Relaxed point defects in KCsAgTeBr (Cmc21)

Each is one defect in a periodic cell, named by the atoms that it adds and removes. Nearby atoms may have rearranged, and its site needn't be the most stable one. Unless it was free, the lattice is the bulk crystal's, which may come from another functional.

One Br vacancy (Ag10Br9Cs10K10Te10, charge +1), relaxed in r2SCAN+rVV10:
49
Lattice="-9.5298 0 8.3615 -2.3824 9.2918 -8.3615 -2.3824 -9.2918 -8.3615" pbc="T T T"
K -4.778 -2.515 -12.481
Ag -4.766 4.541 -11.208
Br -4.764 0.087 -10.73
Br -9.54 0.054 -10.51
Te -4.768 -4.715 -9.789
Cs -7.149 -1.745 -8.464
K -9.535 2.408 -8.354
K -4.756 2.375 -8.406
Ag -9.523 -4.577 -7.034
Ag -4.771 -4.597 -7.021
Ag -7.151 4.707 -7.024
Ag -2.377 4.724 -7.026
Br -4.758 -0.061 -6.382
Br -9.681 -0.057 -6.346
Te -2.376 -4.702 -5.615
Te -7.155 -4.569 -5.617
Te -9.523 4.743 -5.606
Te -4.759 4.721 -5.627
Cs -7.151 1.739 -4.305
Cs -2.373 1.749 -4.258
Cs -4.884 -7.437 -4.193
K -9.507 -2.377 -4.172
K -4.75 -2.411 -4.222
Cs -11.776 1.852 -4.178
K -7.134 6.892 -4.186
Ag -11.902 -4.702 -2.851
Ag -4.766 4.559 -2.859
Ag -7.156 -4.684 -2.847
Ag -9.513 4.579 -2.843
Br -4.771 0.039 -2.189
Br -9.497 0.059 -2.122
Te -9.526 -4.687 -1.429
Te -4.774 -4.713 -1.429
Te -7.133 4.55 -1.44
Te -11.906 4.592 -1.423
Cs -2.484 -1.868 -0.19
Cs -9.429 7.419 -0.18
K -11.898 -6.796 -0.062
Cs -11.905 -1.755 -0.104
Cs -7.129 -1.737 -0.062
K -9.522 2.394 0.032
K -4.777 2.381 -0.02
Ag -9.517 -4.577 1.34
Br -4.605 -0.054 2.023
Br -9.53 -0.063 2.074
Te -9.524 4.755 2.747
Cs -7.149 1.745 4.102
K -9.553 -2.404 4.207
Br -9.525 0.002 6.398
